Relaxed surfaces of Na2CdCl4 (Pbam)

Miller indices refer to the conventional cell with roughly a = 7.0 Å, b = 11.9 Å, c = 3.9 Å. A slab's termination, or an adsorbate's site, needn't be the most stable one. Unless it was free, the lattice is the bulk crystal's, which may come from another functional.

A (111) slab (8 Cd, 32 Cl and 16 Na atoms), relaxed in r2SCAN+rVV10:
56
Lattice="7.978 0 0 1.9062 12.3344 0 0 0 26.7946" pbc="T T F"
Cl 1.228 2.749 7.343
Cl 4.67 4.64 7.558
Cl 9.438 11.729 7.733
Na 2.362 9.24 7.988
Na 6.588 2.745 8.156
Cl 7.711 8.584 8.162
Cd 2.373 4.526 8.607
Cl 4.375 1.039 8.691
Cd 7.214 11.042 8.74
Na 5.64 6.838 8.837
Na 1.655 0.642 9.128
Cl 4.67 10.181 9.102
Cl 2.857 6.972 9.431
Cl 7.786 5.148 9.538
Cl 7.406 1.645 10.637
Na 8.525 7.803 10.806
Cl 2.724 3.558 10.969
Cl 7.643 10.638 11.243
Na 4.728 1.663 11.405
Cl 5.861 7.535 11.527
Cd 8.156 3.831 11.779
Cd 5.108 9.986 11.771
Cl 2.449 0.091 11.923
Na 3.606 6.055 12.118
Cl 2.679 9.192 12.399
Na 9.682 12.04 12.633
Cl 5.713 4.142 12.747
Cl 0.954 6.034 12.906
Cl 5.471 0.671 13.889
Cl 0.712 2.563 14.048
Na 6.627 6.999 14.162
Cl 5.652 9.846 14.396
Na 2.819 0.649 14.676
Cl 3.976 6.613 14.872
Cd 6.247 2.873 15.015
Cd 3.223 9.053 15.024
Cl 2.47 11.504 15.268
Na 1.697 5.042 15.39
Cl 8.667 8.4 15.552
Cl 3.701 3.147 15.826
Na 7.784 11.235 15.989
Cl 6.997 5.06 16.157
Cl 6.617 1.556 17.256
Cl 5.474 12.067 17.364
Na 4.77 6.062 17.666
Cl 3.661 8.858 17.693
Na 2.692 12.201 17.957
Cl 2.05 5.665 18.104
Cd 9.095 7.997 18.055
Cd 4.052 2.178 18.187
Na 7.815 3.959 18.638
Cl 8.598 10.454 18.632
Na 5.969 9.799 18.807
Cl 6.871 7.31 19.062
Cl 1.755 2.064 19.236
Cl 5.197 3.955 19.452

A (010) slab (2 Cd, 8 Cl and 4 Na atoms), relaxed in r2SCAN+rVV10 with the first 7 atoms held:
14
Lattice="3.8997 0 0 0 6.9599 0 0 0 25.0412" pbc="T T F"
Na 0 4.094 10.092
Cl 1.95 6.083 10.363
Cl 1.95 2.603 11.433
Na 0 0.614 11.703
Cl 0 5.215 13.338
Cd 1.95 3.48 13.862
Cl 0 1.745 14.385
Cl 0 5.619 7.212
Cd 1.95 0.15 8.006
Cl 0 1.876 8.351
Na 0 6.312 16.11
Cl 1.95 4.276 16.331
Na 0 2.482 17.158
Cl 1.95 0.706 17.458

A (101) slab (8 Cd, 32 Cl and 16 Na atoms), relaxed in r2SCAN+rVV10:
56
Lattice="7.978 0 0 0 11.856 0 0 0 28.4328" pbc="T T F"
Cl 4.572 5.405 7.368
Cl 1.182 3.63 7.743
Na 5.392 7.737 8.261
Cd 2.288 5.727 8.43
Na 6.558 3.87 8.492
Cl 2.754 8.267 8.586
Cl 7.618 0.386 9.063
Cl 7.692 6.576 9.119
Cl 4.399 2.36 9.48
Na 0.676 9.75 9.705
Na 1.66 2.071 10.002
Cd 5.375 0.167 10.202
Cl 5.873 9.473 10.314
Cl 2.835 11.277 10.806
Cl 2.698 5.461 10.974
Cl 7.4 3.527 11.172
Na 3.569 8.244 11.353
Cd 0.167 5.955 11.654
Na 4.72 3.758 11.907
Cl 0.924 8.403 12.124
Cl 5.712 6.539 12.498
Cl 5.756 0.507 12.714
Cl 2.459 2.398 12.842
Na 6.639 9.617 13.114
Cd 3.199 0.006 13.385
Na 7.792 2.247 13.632
Cl 3.977 9.448 13.844
Cl 0.714 5.384 14.191
Cl 0.769 11.312 14.242
Cl 5.484 3.52 14.589
Na 1.669 8.175 14.801
Cd 6.262 5.934 15.048
Na 2.822 3.689 15.319
Cl 7.001 8.326 15.591
Cl 3.705 6.435 15.719
Cl 3.749 0.611 15.935
Cl 0.558 2.475 16.309
Na 4.74 9.686 16.526
Cd 1.316 0.027 16.778
Na 5.892 2.316 17.08
Cl 2.061 9.455 17.26
Cl 6.763 11.389 17.459
Cl 6.626 5.349 17.627
Cl 3.588 3.545 18.119
Cd 4.086 6.095 18.231
Na 7.801 7.999 18.43
Na 0.807 3.822 18.728
Cl 5.062 8.288 18.952
Cl 1.769 0.648 19.314
Cl 1.843 6.314 19.37
Cl 6.707 2.339 19.847
Na 2.903 9.798 19.941
Cd 7.173 11.655 20.003
Na 4.069 1.809 20.172
Cl 0.3 9.558 20.69
Cl 4.889 11.333 21.065

A (011) slab (6 Cd, 24 Cl and 12 Na atoms), relaxed in r2SCAN+rVV10:
42
Lattice="6.9599 0 0 0 12.4809 0 0 0 25.599" pbc="T T F"
Cl 2.704 2.938 7.398
Na 2.94 9.617 7.892
Cl 5.166 10.988 7.917
Cl 1.655 12.005 8.337
Cd 3.446 4.889 8.622
Cl 4.286 7.173 8.624
Na 4.008 0.79 8.87
Cl 0.924 8.368 9.158
Na 0.758 2.155 9.301
Cd 6.903 10.703 9.77
Cl 5.333 3.823 9.974
Cl 1.682 4.886 10.44
Na 6.309 6.63 10.602
Cl 6.055 0.49 10.805
Cl 2.623 1.543 11.214
Na 2.82 7.95 11.151
Cl 5.239 9.466 11.511
Cl 1.752 10.534 11.868
Cd 3.523 3.753 12.095
Na 4.06 12.018 12.525
Cl 4.367 6.111 12.589
Cl 0.887 7.127 13.01
Na 0.58 1.22 13.074
Cd 0.043 9.485 13.504
Cl 5.232 2.704 13.731
Cl 1.759 3.772 14.088
Na 6.3 5.288 14.448
Cl 6.103 11.695 14.385
Cl 2.575 0.268 14.794
Na 2.829 6.608 14.997
Cl 5.162 8.352 15.159
Cl 1.853 9.415 15.625
Cd 3.423 2.535 15.829
Na 4.238 11.083 16.298
Cl 4.404 4.87 16.441
Na 0.528 12.448 16.73
Cl 0.806 6.065 16.975
Cd 6.926 8.349 16.977
Cl 5.135 1.233 17.262
Cl 1.686 2.25 17.682
Na 6.42 3.621 17.707
Cl 6.184 10.3 18.201

A (001) slab (6 Cd, 24 Cl and 12 Na atoms), relaxed in r2SCAN+rVV10:
42
Lattice="6.9599 0 0 0 11.856 0 0 0 26.5192" pbc="T T F"
Cl 2.817 3.662 7.354
Cl 4.143 8.194 7.354
Cd 3.48 5.928 7.903
Cl 1.703 0.603 9.25
Cl 5.257 11.253 9.25
Na 0.81 3.597 9.345
Na 6.15 8.259 9.345
Na 4.027 1.926 9.383
Na 2.933 9.93 9.383
Cl 5.34 5.412 9.566
Cl 1.62 6.444 9.566
Cd 0 0 11.1
Cl 6.08 2.441 11.23
Cl 0.88 9.415 11.23
Cl 2.659 3.503 11.347
Cl 4.301 8.353 11.347
Cd 3.48 5.928 11.507
Cl 1.739 0.515 13.132
Cl 5.221 11.341 13.132
Na 0.626 3.785 13.238
Na 6.334 8.071 13.238
Na 4.106 2.143 13.282
Na 2.854 9.713 13.282
Cl 5.219 5.413 13.387
Cl 1.741 6.443 13.387
Cd 0 0 15.012
Cl 6.139 2.425 15.172
Cl 0.821 9.431 15.172
Cl 2.6 3.487 15.289
Cl 4.36 8.369 15.289
Cd 3.48 5.928 15.419
Cl 1.86 0.516 16.953
Cl 5.1 11.34 16.953
Na 0.547 4.002 17.136
Na 6.413 7.854 17.136
Na 4.29 2.331 17.174
Na 2.67 9.525 17.174
Cl 5.183 5.325 17.269
Cl 1.777 6.531 17.269
Cd 0 0 18.616
Cl 6.297 2.266 19.165
Cl 0.663 9.59 19.165

A (010) slab (2 Cd, 8 Cl and 4 Na atoms), relaxed in r2SCAN+rVV10 with the first 4 atoms held:
14
Lattice="3.8997 0 0 0 6.9599 0 0 0 25.6058" pbc="T T F"
Na 0 6.346 11.997
Cl 1.95 4.357 12.268
Cl 1.95 0.877 13.338
Na 0 2.866 13.608
Cl 1.95 2.394 7.501
Na 0 0.727 8.068
Cl 0 5.253 9.272
Cd 1.95 3.485 9.811
Cl 0 1.816 10.548
Cl 0 5.296 15.058
Cd 1.95 0.005 15.795
Cl 0 1.773 16.333
Na 0 4.207 17.538
Cl 1.95 5.874 18.104

A (010) slab (4 Cd, 16 Cl and 8 Na atoms), relaxed in r2SCAN+rVV10 with the first 16 atoms held:
28
Lattice="3.8997 0 0 0 6.9599 0 0 0 36.8971" pbc="T T F"
Na 0 0.614 11.703
Cl 0 5.215 13.338
Cd 1.95 3.48 13.862
Cl 0 1.745 14.385
Na 0 6.346 16.02
Cl 1.95 4.357 16.291
Cl 1.95 0.877 17.361
Na 0 2.866 17.631
Cl 0 5.225 19.266
Cd 1.95 0 19.79
Cl 0 1.735 20.313
Na 0 4.094 21.948
Cl 1.95 6.083 22.219
Cl 1.95 2.603 23.289
Na 0 0.614 23.559
Cl 0 5.215 25.194
Cl 0 5.506 7.285
Cd 1.95 0.078 8.047
Cl 0 1.806 8.28
Na 0 4.079 9.953
Cl 1.95 6.063 10.411
Cl 1.95 2.605 11.403
Cd 1.95 3.493 25.71
Cl 0 1.737 26.213
Na 0 6.311 27.956
Cl 1.95 4.273 28.179
Na 0 2.474 28.981
Cl 1.95 0.704 29.3
